Relaxed point defects in SrWO4 (I41/a)

Each is one defect in a periodic cell, named by the atoms that it adds and removes. Nearby atoms may have rearranged, and its site needn't be the most stable one. Unless it was free, the lattice is the bulk crystal's, which may come from another functional.

Ti in place of one Sr atom (O40Sr9TiW10, charge -4), loosely relaxed in r2SCAN:
60
Lattice="-8.1479 -2.716 5.9669 -8.1479 -2.716 -5.9669 2.716 -8.1479 5.9669" pbc="T T T"
Ti -7.729 -2.704 -4.092
O -5.849 -2.449 -3.621
O -7.518 -5.771 -2.197
W -8.041 -4.104 -1.682
Sr -5.439 -6.86 -1.39
O -9.67 -4.503 -0.916
O -6.695 -3.454 -0.668
O -7.058 -8.732 -0.563
O -4 -4.867 -0.477
O -12.487 -5.776 0.225
O -3.867 -7.553 0.514
O -9.471 -7.423 0.483
O -6.787 -6.049 0.599
O -4.235 -2.136 0.557
O -0.959 -0.829 0.914
W -13.665 -6.759 1.325
Sr -10.919 -4.114 1.424
W -2.782 -1.397 1.399
Sr -10.876 -9.528 1.511
W -8.146 -6.761 1.515
W -2.655 -6.738 1.516
Sr -5.429 -4.049 1.51
O -8.815 -10.722 2.215
O -2.037 -2.93 2.17
O -3.515 -5.474 2.446
O -8.923 -5.417 2.424
O -13.021 -8.008 2.482
O -1.847 -7.99 2.535
O -7.443 -2.707 2.482
O -7.512 -8.007 2.577
O -0.851 -5.536 3.334
O -10.178 -8.133 3.457
O -11.585 -5.521 3.496
O -6.241 -5.488 3.481
O -5.86 -10.517 3.585
O -4.628 -7.848 3.624
O -4.797 -2.635 3.604
O -11.682 -11.112 3.683
Sr -2.667 -3.933 4.347
Sr -8.058 -9.617 4.402
W -0.113 -6.803 4.369
Sr -2.776 -9.486 4.483
W -10.877 -6.832 4.473
Sr -8.225 -4.066 4.544
W -5.454 -6.644 4.622
W -10.913 -12.338 4.775
O -1.413 -7.497 5.377
O -9.535 -6.074 5.367
O -9.583 -11.35 5.501
O -6.661 -7.664 5.517
O -4.029 -5.933 5.499
O -12.312 -13.066 5.733
O -6.505 -5.106 6.109
O -9.553 -8.681 6.446
O -6.763 -10.278 6.548
O -4.169 -8.771 6.548
Sr -8.097 -6.674 7.441
W -5.474 -9.524 7.518
O -6.217 -8.248 8.529
O -7.396 -10.832 9.445

Ti in place of one Sr atom (O40Sr9TiW10, charge -3, atomic moments summing to 0.9 μB), loosely relaxed in r2SCAN:
60
Lattice="-8.1479 -2.716 5.9669 -8.1479 -2.716 -5.9669 2.716 -8.1479 5.9669" pbc="T T T"
Ti -7.754 -2.705 -4.157
O -5.925 -2.447 -3.629
O -7.51 -5.789 -2.217
W -8.055 -4.128 -1.711
Sr -5.439 -6.86 -1.39
O -9.643 -4.547 -0.892
O -6.723 -3.455 -0.694
O -7.04 -8.731 -0.601
O -4.023 -4.836 -0.491
O -12.493 -5.767 0.243
O -9.467 -7.453 0.491
O -3.84 -7.517 0.523
O -4.145 -2.128 0.505
O -6.793 -6.064 0.603
O -1.065 -0.746 0.757
W -13.705 -6.75 1.303
Sr -10.908 -4.102 1.431
W -2.75 -1.38 1.406
Sr -10.862 -9.507 1.507
W -8.153 -6.775 1.52
W -2.636 -6.714 1.537
Sr -5.438 -4.059 1.49
O -8.859 -10.827 2.328
O -2.038 -2.815 2.286
O -8.938 -5.435 2.427
O -3.5 -5.426 2.437
O -13.053 -7.987 2.456
O -7.416 -2.708 2.467
O -7.538 -8.03 2.585
O -1.834 -7.976 2.559
O -0.872 -5.542 3.341
O -5.919 -10.586 3.514
O -10.197 -8.1 3.472
O -11.612 -5.496 3.491
O -6.226 -5.507 3.472
O -4.793 -2.642 3.6
O -11.672 -11.126 3.715
O -4.616 -7.855 3.655
Sr -8.051 -9.594 4.441
W -0.093 -6.812 4.351
Sr -2.687 -3.967 4.407
Sr -2.792 -9.477 4.462
W -10.898 -6.794 4.477
Sr -8.176 -4.093 4.47
W -5.451 -6.647 4.638
W -10.894 -12.345 4.781
O -1.321 -7.555 5.428
O -9.58 -6.019 5.41
O -9.574 -11.359 5.513
O -6.656 -7.666 5.536
O -4.03 -5.927 5.52
O -12.291 -13.088 5.738
O -6.525 -5.11 6.088
O -6.737 -10.286 6.532
O -9.539 -8.663 6.458
O -4.137 -8.771 6.557
W -5.455 -9.528 7.508
Sr -8.094 -6.692 7.452
O -6.204 -8.265 8.528
O -7.368 -10.842 9.44

Ti in place of one Sr atom (O40Sr9TiW10, charge -1, atomic moments summing to 2.7 μB), loosely relaxed in r2SCAN:
60
Lattice="-8.1479 -2.716 5.9669 -8.1479 -2.716 -5.9669 2.716 -8.1479 5.9669" pbc="T T T"
O -6.334 -2.524 -3.715
O -7.377 -5.304 -2.514
Sr -5.465 -6.784 -1.512
W -8.176 -4.049 -1.523
O -3.981 -4.903 -0.492
O -9.453 -4.839 -0.533
O -6.88 -3.283 -0.54
O -6.677 -8.843 -0.256
O -4.059 -7.6 0.518
O -6.875 -5.993 0.498
O -4.033 -2.149 0.498
O -1.519 -0.602 0.45
O -9.37 -7.608 0.555
O -12.237 -6.021 0.555
Ti -5.038 -9.357 1.355
W -2.712 -6.799 1.443
Sr -10.94 -9.496 1.478
W -8.132 -6.753 1.53
W -13.629 -6.737 1.523
Sr -10.884 -4.075 1.505
Sr -5.431 -4.057 1.474
W -2.754 -1.362 1.482
O -3.431 -5.494 2.442
O -8.974 -10.965 2.492
O -12.809 -8.092 2.461
O -1.923 -8.024 2.472
O -8.946 -5.455 2.466
O -1.971 -2.651 2.458
O -7.381 -2.645 2.5
O -7.337 -7.933 2.604
O -4.738 -8.181 3.239
O -6.22 -10.934 3.442
O -6.208 -5.49 3.431
O -11.653 -10.941 3.495
O -10.095 -8.069 3.454
O -11.705 -5.521 3.493
O -4.699 -2.671 3.546
O -0.548 -5.46 3.727
W -5.468 -6.884 4.29
Sr -8.137 -9.523 4.423
Sr -2.756 -9.488 4.408
W -10.898 -6.813 4.446
W -10.889 -12.215 4.498
Sr -8.113 -4.088 4.545
Sr -2.724 -4.101 4.521
W 0.124 -6.808 4.692
O -4.123 -6.211 5.249
O -6.685 -7.605 5.388
O -9.613 -6.048 5.423
O -12.206 -12.915 5.515
O -9.627 -11.413 5.488
O -1.267 -7.575 5.531
O -6.719 -10.294 6.47
O -4.132 -8.794 6.457
O -9.553 -8.74 6.457
O -6.801 -4.882 6.547
W -5.426 -9.529 7.449
Sr -8.13 -6.793 7.456
O -6.165 -8.212 8.404
O -7.337 -10.748 9.55

Ti in place of one Sr atom (O112Sr27TiW28, charge +2), relaxed in r2SCAN:
168
Lattice="0 -5.432 -11.9339 -2.716 13.5799 -5.9669 13.5799 -2.716 5.9669" pbc="T T T"
W 0.03 6.758 -16.311
O 0.784 5.434 -15.412
O -0.963 8.068 -15.388
O -1.9 5.54 -14.45
O 3.459 5.493 -14.42
W 2.666 6.779 -13.468
Sr -0.048 -1.338 -13.425
Sr 0.013 4.007 -13.409
O 1.464 0.586 -12.453
O 4.021 2.116 -12.462
O -1.428 7.565 -12.487
O 3.94 7.574 -12.495
O 1.443 5.984 -12.441
O 7.006 5.977 -12.329
O 1.731 -2.172 -11.797
O 7.036 3.378 -11.454
O -1.46 4.858 -11.461
O 1.429 8.744 -11.467
O 4.146 -0.562 -11.403
O 1.456 3.293 -11.448
O 4.035 4.809 -11.414
O -1.397 10.204 -11.36
O 9.76 5.069 -11.158
W 2.795 -1.388 -10.583
Sr -0.014 1.393 -10.496
Sr 5.385 6.789 -10.457
Sr 5.495 -4.06 -10.417
Sr 5.471 1.394 -10.442
W 2.734 4.045 -10.445
W 8.266 4.175 -10.447
Sr 0.01 6.774 -10.44
Ti 0.253 -4.639 -10.226
O 1.839 -0.205 -9.647
O 3.451 -2.682 -9.527
O 8.906 -2.625 -9.454
O 7.372 -0.069 -9.45
O 3.473 2.745 -9.456
O 1.959 5.32 -9.458
O 3.45 8.223 -9.47
O 8.953 2.897 -9.426
O 7.399 5.34 -9.439
O -1.962 8.174 -9.435
O 0.516 -3.084 -9.232
O 10.174 5.428 -8.589
O 4.484 -5.603 -8.53
O 4.613 -0.114 -8.471
O 10.073 -0.06 -8.453
O 0.753 2.741 -8.465
O -0.766 5.321 -8.46
O 6.172 8.229 -8.483
O 6.177 -2.649 -8.425
O 11.601 -2.63 -8.449
O 6.195 2.769 -8.429
O 4.673 5.311 -8.441
O 0.767 8.194 -8.442
O -0.778 10.753 -8.43
W -0.182 -1.683 -8.033
Sr 8.155 -4.071 -7.45
W 5.415 -1.352 -7.454
W 10.832 -1.35 -7.464
Sr 2.646 1.249 -7.549
Sr 8.127 1.358 -7.454
W -0.011 4.029 -7.475
W 10.891 4.1 -7.518
Sr 2.711 6.748 -7.456
W 5.409 9.499 -7.471
W 10.919 -6.773 -7.418
Sr 2.718 -3.967 -7.432
W 5.402 4.024 -7.431
Sr 8.04 6.75 -7.439
W 0.013 9.478 -7.45
O 1.307 -1.279 -7.17
O 9.589 3.376 -6.556
O 9.555 -2.115 -6.468
O 6.677 -0.552 -6.472
O 12.116 -0.584 -6.477
O 4.11 3.235 -6.471
O 1.27 4.775 -6.474
O 4.156 8.7 -6.473
O 1.285 10.265 -6.461
O 12.191 -6.008 -6.435
O 4.155 -2.121 -6.44
O 6.686 4.8 -6.446
O -1.268 8.73 -6.45
O 6.701 -3.297 -5.453
O 12.116 -3.28 -5.466
O 4.046 0.574 -5.458
O 9.564 0.622 -5.472
O 1.244 1.947 -5.528
O 6.689 2.111 -5.461
O -1.283 6 -5.463
O 4.148 5.972 -5.456
O 9.607 6.018 -5.49
O 1.275 7.523 -5.477
O 6.71 7.538 -5.458
O 9.597 -4.874 -5.441
O -1.189 11.46 -5.427
W 5.407 -4.066 -4.483
W 10.834 -4.028 -4.47
Sr 2.681 -1.392 -4.452
Sr 8.088 -1.322 -4.47
W -0.067 1.298 -4.497
W 5.357 1.363 -4.515
W 10.858 1.365 -4.482
Sr 2.67 4.005 -4.472
Sr 8.15 4.07 -4.457
W -0.002 6.765 -4.476
W 5.429 6.753 -4.477
Sr 2.745 9.443 -4.494
Sr 8.155 9.489 -4.484
W 10.864 6.757 -4.442
O 0.694 -0.038 -3.583
O 4.626 -2.791 -3.485
O 10.036 -2.731 -3.543
O 6.038 0.078 -3.47
O 11.621 0.081 -3.494
O 4.608 2.628 -3.506
O 10.09 2.648 -3.5
O 0.757 5.476 -3.49
O 6.225 5.493 -3.49
O 4.672 8.029 -3.474
O -0.77 8.051 -3.487
O 10.097 8.07 -3.486
O 6.204 10.924 -3.478
O 11.632 -5.196 -3.34
O 12.767 -2.816 -2.578
O 7.342 -2.788 -2.463
O 8.876 0.085 -2.483
O 7.371 2.636 -2.477
O 3.49 5.467 -2.49
O 1.952 8.04 -2.511
O 7.407 8.095 -2.462
O 1.861 2.505 -2.41
O 8.959 5.577 -2.447
O 3.057 0.024 -2.035
Sr 5.388 -1.35 -1.462
Sr 10.832 -1.358 -1.501
W 8.13 1.361 -1.475
Sr 10.873 4.045 -1.484
Sr 5.478 4.093 -1.519
W 2.741 6.775 -1.518
W 8.208 6.861 -1.452
Sr 5.449 9.508 -1.494
Sr 10.932 9.527 -1.506
W 2.542 1.469 -1.142
O 12.369 -4.983 -0.754
O 9.43 -3.335 -0.528
O 6.849 0.583 -0.491
O 12.295 0.553 -0.504
O 4.077 2.127 -0.515
O 9.423 2.12 -0.495
O 6.926 6.083 -0.482
O 9.473 7.697 -0.454
O 1.231 0.733 0.044
O 12.237 -2.176 0.478
O 6.86 -2.145 0.512
O 9.403 -0.601 0.517
O 6.889 3.32 0.492
O 9.437 4.873 0.499
O 3.966 -0.578 0.601
W 8.133 -1.377 1.51
Sr 10.854 1.341 1.496
W 8.156 4.095 1.487
Sr 10.878 6.738 1.486
O 7.351 -0.105 2.508
O 12.809 -0.099 2.466
O 11.686 -2.64 3.535
O 10.095 -0.088 3.531

Ti in place of one Sr atom (O112Sr27TiW28, charge +1, atomic moments summing to 0.9 μB), loosely relaxed in r2SCAN:
168
Lattice="0 -5.432 -11.9339 -2.716 13.5799 -5.9669 13.5799 -2.716 5.9669" pbc="T T T"
W -0.074 6.833 -16.386
O -0.916 8.15 -15.461
O 0.754 5.585 -15.407
O -1.916 5.589 -14.552
O 3.486 5.521 -14.423
Sr -0.028 -1.35 -13.398
Sr -0.014 4.099 -13.442
W 2.717 6.8 -13.433
O -1.476 7.616 -12.604
O 1.435 0.544 -12.429
O 3.992 2.107 -12.444
O 1.44 6.029 -12.444
O 4.005 7.56 -12.446
O 6.936 5.988 -12.317
O 1.431 3.303 -11.461
O 6.926 3.322 -11.451
O 1.365 -2.296 -11.392
O 3.931 -0.615 -11.449
O 4 4.831 -11.435
O -1.444 4.871 -11.439
O 9.49 5.001 -11.409
O 1.449 8.745 -11.447
O -1.415 10.242 -11.437
W 2.683 -1.446 -10.474
Sr 0 1.383 -10.476
W 2.709 4.061 -10.459
W 8.177 4.155 -10.481
Sr -0.017 6.802 -10.471
Ti 0.009 -4.065 -10.445
Sr 5.487 -4.076 -10.408
Sr 5.431 1.353 -10.446
Sr 5.391 6.791 -10.416
O 1.893 -0.191 -9.477
O 7.397 -0.061 -9.461
O 3.46 2.765 -9.474
O 8.969 2.902 -9.483
O 1.935 5.337 -9.47
O -1.969 8.196 -9.48
O 3.52 -2.634 -9.439
O 8.931 -2.634 -9.447
O 7.351 5.351 -9.446
O 3.468 8.245 -9.449
O 0.702 -2.867 -8.771
O 10.169 5.589 -8.783
O 4.655 -5.501 -8.459
O 11.637 -2.602 -8.458
O -0.776 5.324 -8.465
O 0.758 8.201 -8.455
O 6.228 8.234 -8.456
O -0.782 10.749 -8.481
O 6.233 -2.636 -8.423
O 4.676 -0.083 -8.438
O 10.094 -0.038 -8.448
O 0.756 2.754 -8.45
O 6.186 2.791 -8.445
O 4.638 5.336 -8.445
W -0.011 -1.512 -7.732
W 10.874 4.238 -7.739
Sr 2.742 -4.041 -7.482
W 10.86 -1.328 -7.467
Sr 2.703 1.306 -7.49
Sr 8.156 1.414 -7.483
W -0.008 4.046 -7.471
Sr 2.698 6.772 -7.455
Sr 8.124 6.764 -7.486
W -0.002 9.491 -7.473
W 5.438 9.504 -7.459
Sr 8.205 -4.079 -7.42
W 5.459 -1.351 -7.443
W 5.406 4.06 -7.45
W 11.022 -6.802 -7.186
O 1.29 -0.822 -6.733
O 9.566 3.554 -6.744
O 9.586 -2.098 -6.471
O 6.733 -0.562 -6.462
O 12.137 -0.561 -6.473
O 4.126 3.275 -6.469
O 1.27 4.8 -6.471
O 6.68 4.842 -6.461
O -1.287 8.728 -6.485
O 4.155 8.73 -6.479
O 1.278 10.266 -6.486
O 4.188 -2.121 -6.441
O 12.374 -6.091 -6.143
O 12.132 -3.28 -5.481
O 9.58 0.67 -5.488
O 1.298 2.013 -5.474
O 6.721 2.145 -5.46
O 4.139 5.997 -5.46
O 9.574 6.082 -5.476
O 1.267 7.533 -5.457
O 6.706 7.556 -5.477
O -1.265 11.433 -5.487
O 9.685 -4.902 -5.436
O 6.736 -3.299 -5.447
O 4.129 0.584 -5.439
O -1.285 6.003 -5.449
W 5.429 -4.054 -4.478
Sr 2.685 -1.355 -4.481
Sr 8.156 -1.342 -4.469
W -0.021 1.337 -4.468
W 5.425 1.373 -4.487
W 10.876 1.375 -4.473
Sr 2.689 4.033 -4.458
Sr 8.167 4.097 -4.499
W -0.008 6.774 -4.457
W 5.427 6.778 -4.487
W 10.868 6.799 -4.474
Sr 2.701 9.497 -4.477
Sr 8.167 9.496 -4.48
W 10.941 -4.108 -4.442
O 11.794 -5.418 -3.517
O 10.111 -2.857 -3.47
O 4.647 -2.777 -3.49
O 0.717 0.031 -3.498
O 6.139 0.092 -3.464
O 11.62 0.064 -3.499
O 4.64 2.622 -3.483
O 10.093 2.662 -3.504
O 0.766 5.494 -3.467
O 6.206 5.508 -3.492
O -0.771 8.075 -3.486
O 4.663 8.059 -3.496
O 10.113 8.103 -3.499
O 6.233 10.932 -3.485
O 12.78 -2.861 -2.609
O 7.385 -2.785 -2.465
O 8.915 0.081 -2.482
O 7.381 2.639 -2.484
O 3.478 5.493 -2.484
O 8.925 5.541 -2.481
O 1.936 8.051 -2.472
O 7.386 8.084 -2.484
O 1.898 2.577 -2.33
O 3.249 0.05 -2.218
Sr 10.869 -1.376 -1.495
Sr 5.394 -1.349 -1.468
W 8.143 1.359 -1.489
Sr 5.426 4.067 -1.493
Sr 10.867 4.062 -1.495
W 2.706 6.767 -1.489
W 8.149 6.809 -1.486
Sr 5.437 9.507 -1.496
Sr 10.888 9.485 -1.469
W 2.569 1.357 -1.222
O 12.338 -4.883 -0.662
O 9.418 -3.303 -0.484
O 6.86 0.59 -0.499
O 12.304 0.562 -0.498
O 9.424 2.117 -0.495
O 6.864 6.031 -0.508
O 9.425 7.597 -0.496
O 3.933 2.153 -0.377
O 1.211 0.653 -0.183
O 6.846 -2.119 0.523
O 12.268 -2.14 0.522
O 9.448 -0.603 0.52
O 3.904 -0.528 0.524
O 6.863 3.313 0.515
O 9.423 4.841 0.489
W 8.163 -1.383 1.494
Sr 10.877 1.334 1.52
W 8.155 4.076 1.495
Sr 10.861 6.766 1.459
O 7.468 -0.085 2.517
O 12.86 -0.057 2.482
O 11.69 -2.583 3.631
O 10.339 -0.056 3.761

Ti in place of one Sr atom (O40Sr9TiW10, charge +2), loosely relaxed in HSE06:
60
Lattice="-8.1479 -2.716 5.9669 -8.1479 -2.716 -5.9669 2.716 -8.1479 5.9669" pbc="T T T"
O -6.362 -2.788 -3.456
O -7.338 -5.298 -2.514
W -8.12 -4.051 -1.518
Sr -5.456 -6.799 -1.411
O -9.422 -4.798 -0.584
O -6.849 -8.678 -0.476
O -3.964 -4.772 -0.464
O -6.858 -3.279 -0.549
O -3.673 -7.577 0.194
O -6.939 -5.929 0.509
O -3.865 -2.001 0.471
O -9.454 -7.541 0.555
O -12.297 -6.16 0.59
O -1.091 -0.385 0.812
W -2.635 -6.764 1.395
Sr -10.848 -9.584 1.55
W -8.189 -6.719 1.506
Sr -10.807 -4.015 1.541
Sr -5.45 -3.944 1.5
W -2.612 -1.254 1.483
W -13.542 -6.857 1.616
Ti -5.156 -10.092 1.75
O -3.587 -5.562 2.302
O -8.899 -10.964 2.497
O -12.8 -8.201 2.483
O -1.969 -8.032 2.458
O -8.985 -5.459 2.478
O -7.48 -2.698 2.482
O -2.042 -2.574 2.51
O -7.378 -7.883 2.613
O -4.935 -8.533 2.723
O -6.111 -10.899 3.352
O -11.81 -5.588 3.415
O -6.221 -5.523 3.386
O -0.813 -5.479 3.538
O -11.667 -11.043 3.617
O -10.125 -8.027 3.558
W -5.595 -7.103 3.897
O -5.072 -2.683 3.959
Sr -2.807 -4.149 4.446
Sr -8.199 -9.525 4.479
Sr -2.687 -9.346 4.511
W -10.888 -6.713 4.482
W 0.031 -6.723 4.523
Sr -8.069 -4.043 4.491
O -4.105 -6.708 4.745
W -11.03 -12.122 4.861
O -6.625 -7.657 5.21
O -9.632 -5.851 5.449
O -9.502 -11.49 5.51
O -1.138 -7.548 5.601
O -12.344 -12.837 6.035
O -6.676 -10.243 6.412
O -9.438 -8.673 6.517
O -6.583 -4.877 6.523
O -4.063 -8.819 6.582
W -5.435 -9.518 7.475
Sr -8.099 -6.811 7.45
O -6.204 -8.221 8.437
O -7.377 -10.756 9.536

Ti in place of one Sr atom (O40Sr9TiW10, charge +1, atomic moments summing to 0.9 μB), relaxed in HSE06:
60
Lattice="-8.1479 -2.716 5.9669 -8.1479 -2.716 -5.9669 2.716 -8.1479 5.9669" pbc="T T T"
O -6.326 -2.714 -3.55
O -7.38 -5.267 -2.635
W -8.152 -3.91 -1.775
Sr -5.476 -6.751 -1.46
O -9.47 -4.578 -0.794
O -6.923 -3.249 -0.684
O -3.989 -4.847 -0.508
O -6.638 -8.811 -0.17
O -9.358 -7.53 0.516
O -12.36 -6.052 0.514
O -6.898 -5.966 0.487
O -3.944 -2.1 0.477
O -1.365 -0.46 0.548
O -4.07 -7.695 0.559
Sr -10.935 -9.53 1.513
Ti -5.419 -9.498 1.487
W -2.736 -6.863 1.457
W -13.649 -6.766 1.517
W -8.072 -6.809 1.518
Sr -10.789 -4.048 1.512
Sr -5.456 -4 1.461
W -2.694 -1.286 1.455
O -7.241 -8.138 2.423
O -8.966 -10.972 2.484
O -12.837 -8.016 2.497
O -1.89 -8.035 2.487
O -8.886 -5.56 2.496
O -3.451 -5.575 2.459
O -7.462 -2.688 2.455
O -1.973 -2.572 2.457
O -6.121 -10.714 3.143
O -4.732 -8.294 3.147
O -6.194 -5.591 3.333
O -10.091 -8.065 3.483
O -11.634 -5.517 3.483
O -11.686 -10.998 3.657
O -0.501 -5.466 3.769
O -4.923 -2.682 3.765
W -5.425 -6.95 4.193
Sr -8.183 -9.55 4.432
Sr -2.674 -9.46 4.435
W -10.863 -6.791 4.471
Sr -8.101 -4.112 4.507
Sr -2.711 -4.074 4.47
W -11.023 -12.228 4.746
W 0.165 -6.784 4.749
O -4.108 -6.283 5.175
O -6.654 -7.612 5.283
O -9.589 -6.019 5.458
O -9.666 -11.457 5.606
O -1.195 -7.555 5.607
O -12.366 -12.916 5.795
O -9.636 -8.766 6.443
O -6.762 -10.189 6.486
O -4.098 -8.82 6.487
O -6.678 -4.892 6.456
Sr -8.122 -6.861 7.428
W -5.43 -9.504 7.454
O -6.114 -8.171 8.421
O -7.321 -10.728 9.624

Ti in place of one Sr atom (O40Sr9TiW10, atomic moments summing to 1.8 μB), relaxed in HSE06:
60
Lattice="-8.1479 -2.716 5.9669 -8.1479 -2.716 -5.9669 2.716 -8.1479 5.9669" pbc="T T T"
O -6.267 -2.685 -3.561
O -7.372 -5.3 -2.572
W -8.173 -4.003 -1.642
Sr -5.477 -6.798 -1.464
O -9.474 -4.729 -0.658
O -6.921 -3.277 -0.602
O -3.992 -4.872 -0.51
O -6.739 -8.809 -0.257
O -1.497 -0.58 0.43
O -9.386 -7.564 0.541
O -4.063 -7.641 0.549
O -12.333 -6.053 0.505
O -6.889 -5.992 0.495
O -4.013 -2.139 0.512
Sr -10.917 -9.517 1.499
Ti -5.25 -9.394 1.472
W -8.105 -6.796 1.52
W -2.728 -6.837 1.456
W -13.633 -6.75 1.509
Sr -10.822 -4.06 1.503
Sr -5.452 -4.041 1.468
W -2.729 -1.34 1.464
O -1.956 -2.619 2.448
O -8.949 -10.957 2.468
O -12.84 -8.002 2.508
O -7.293 -8.039 2.514
O -1.906 -8.042 2.466
O -8.902 -5.514 2.475
O -3.429 -5.539 2.456
O -7.423 -2.657 2.466
O -6.164 -10.864 3.295
O -4.687 -8.165 3.296
O -6.186 -5.527 3.417
O -10.1 -8.072 3.468
O -11.637 -5.515 3.494
O -11.652 -10.974 3.564
O -4.768 -2.667 3.614
O -0.563 -5.467 3.699
W -5.427 -6.869 4.316
Sr -8.14 -9.533 4.417
Sr -2.709 -9.477 4.444
W -10.874 -6.809 4.464
Sr -8.129 -4.082 4.503
Sr -2.698 -4.089 4.476
W -10.929 -12.234 4.595
W 0.104 -6.797 4.676
O -4.129 -6.161 5.304
O -6.67 -7.58 5.374
O -9.592 -6.056 5.446
O -9.632 -11.45 5.535
O -1.27 -7.558 5.529
O -12.228 -12.944 5.62
O -9.615 -8.767 6.434
O -6.745 -10.228 6.478
O -4.124 -8.793 6.467
O -6.702 -4.86 6.477
W -5.43 -9.506 7.446
Sr -8.137 -6.834 7.444
O -6.132 -8.182 8.41
O -7.342 -10.731 9.55

Ti in place of one Sr atom (O40Sr9TiW10, charge -1, atomic moments summing to 2.7 μB), loosely relaxed in HSE06:
60
Lattice="-8.1479 -2.716 5.9669 -8.1479 -2.716 -5.9669 2.716 -8.1479 5.9669" pbc="T T T"
O -6.324 -2.528 -3.696
O -7.392 -5.329 -2.479
Sr -5.448 -6.77 -1.533
W -8.175 -4.056 -1.51
O -3.986 -4.892 -0.496
O -9.446 -4.833 -0.521
O -6.883 -3.291 -0.536
O -6.721 -8.826 -0.292
O -9.362 -7.593 0.541
O -4.015 -7.606 0.507
O -6.859 -6.005 0.505
O -4.035 -2.137 0.517
O -1.511 -0.61 0.46
O -12.223 -5.987 0.575
Ti -5.073 -9.39 1.357
W -2.708 -6.797 1.45
Sr -10.941 -9.488 1.473
W -8.115 -6.772 1.519
W -13.636 -6.731 1.502
Sr -10.878 -4.096 1.511
Sr -5.438 -4.049 1.473
W -2.751 -1.356 1.486
O -12.824 -8.118 2.399
O -3.426 -5.507 2.447
O -8.952 -10.955 2.486
O -1.92 -8.01 2.475
O -8.918 -5.489 2.466
O -7.398 -2.655 2.475
O -1.984 -2.641 2.465
O -7.333 -7.973 2.572
O -4.716 -8.144 3.266
O -6.192 -5.493 3.433
O -11.629 -10.958 3.495
O -6.219 -10.948 3.46
O -10.105 -8.076 3.467
O -11.673 -5.522 3.517
O -4.714 -2.653 3.546
O -0.586 -5.476 3.686
W -5.452 -6.867 4.305
Sr -8.128 -9.521 4.42
Sr -2.761 -9.512 4.392
W -10.882 -12.213 4.513
W -10.886 -6.818 4.461
Sr -2.734 -4.077 4.54
Sr -8.12 -4.09 4.553
W 0.099 -6.799 4.661
O -4.136 -6.173 5.273
O -6.678 -7.589 5.377
O -9.606 -6.062 5.437
O -12.206 -12.919 5.499
O -9.608 -11.425 5.479
O -1.269 -7.561 5.523
O -9.572 -8.751 6.445
O -6.723 -10.281 6.468
O -4.147 -8.793 6.452
O -6.859 -4.852 6.575
W -5.431 -9.529 7.443
Sr -8.116 -6.772 7.464
O -6.162 -8.227 8.413
O -7.354 -10.749 9.548

Ti in place of one Sr atom (O40Sr9TiW10, charge -2, atomic moments summing to 3.6 μB), loosely relaxed in HSE06:
60
Lattice="-8.1479 -2.716 5.9669 -8.1479 -2.716 -5.9669 2.716 -8.1479 5.9669" pbc="T T T"
O -6.267 -2.846 -3.555
O -7.391 -5.403 -2.461
Sr -5.419 -6.85 -1.462
W -8.125 -4.07 -1.548
O -9.42 -4.789 -0.558
O -6.917 -8.764 -0.525
O -4.015 -4.829 -0.518
O -6.865 -3.335 -0.528
O -12.377 -5.818 0.373
O -9.429 -7.532 0.5
O -3.892 -7.527 0.465
O -6.841 -6.027 0.503
O -4.125 -2.122 0.59
O -1.228 -0.579 0.652
W -13.486 -6.861 1.413
Ti -5.263 -10.182 1.526
Sr -10.849 -9.55 1.513
W -8.127 -6.793 1.482
W -2.678 -6.773 1.502
Sr -10.868 -4.084 1.469
Sr -5.411 -4.052 1.514
W -2.721 -1.347 1.485
O -8.904 -10.793 2.364
O -1.942 -2.741 2.399
O -12.841 -8.196 2.475
O -1.935 -8.073 2.49
O -7.403 -8.042 2.494
O -8.902 -5.505 2.455
O -3.484 -5.498 2.457
O -7.417 -2.68 2.459
O -6.121 -10.891 3.425
O -11.675 -5.552 3.419
O -0.778 -5.525 3.447
O -10.126 -8.094 3.496
O -6.201 -5.493 3.512
O -11.621 -11.042 3.602
O -4.668 -7.951 3.629
O -4.748 -2.642 3.603
Sr -8.129 -9.517 4.402
W -10.9 -6.8 4.44
W -0.015 -6.805 4.438
Sr -2.709 -4.032 4.443
Sr -2.74 -9.529 4.459
Sr -8.146 -4.071 4.526
W -5.465 -6.704 4.599
W -10.873 -12.26 4.665
O -1.299 -7.56 5.415
O -9.621 -6.015 5.395
O -9.539 -11.384 5.48
O -6.737 -7.605 5.49
O -4.131 -5.935 5.546
O -12.257 -12.95 5.617
O -6.607 -4.999 6.322
O -6.713 -10.297 6.45
O -4.173 -8.755 6.5
O -9.55 -8.713 6.488
Sr -8.149 -6.738 7.428
W -5.454 -9.536 7.46
O -6.218 -8.284 8.473
O -7.382 -10.825 9.453
